Relaxed structures from a DFT study of gaseous CoCl; name: cobalt monochloride

They can include metastable forms and fragments. An ion may have rearranged or come apart. Learned potentials proposed many of the starting structures.

The cation of CoCl (1 Cl and 1 Co atoms, charge +1, quartet), relaxed in ωB97X-D3(BJ):
2
pbc="F F F"
Co -0.104 -0.429 -0.921
Cl 0.104 0.429 0.921

The anion of CoCl (1 Cl and 1 Co atoms, charge -1, quartet), relaxed in ωB97X-D3(BJ):
2
pbc="F F F"
Co -0.109 -0.445 -1.025
Cl 0.109 0.445 1.025
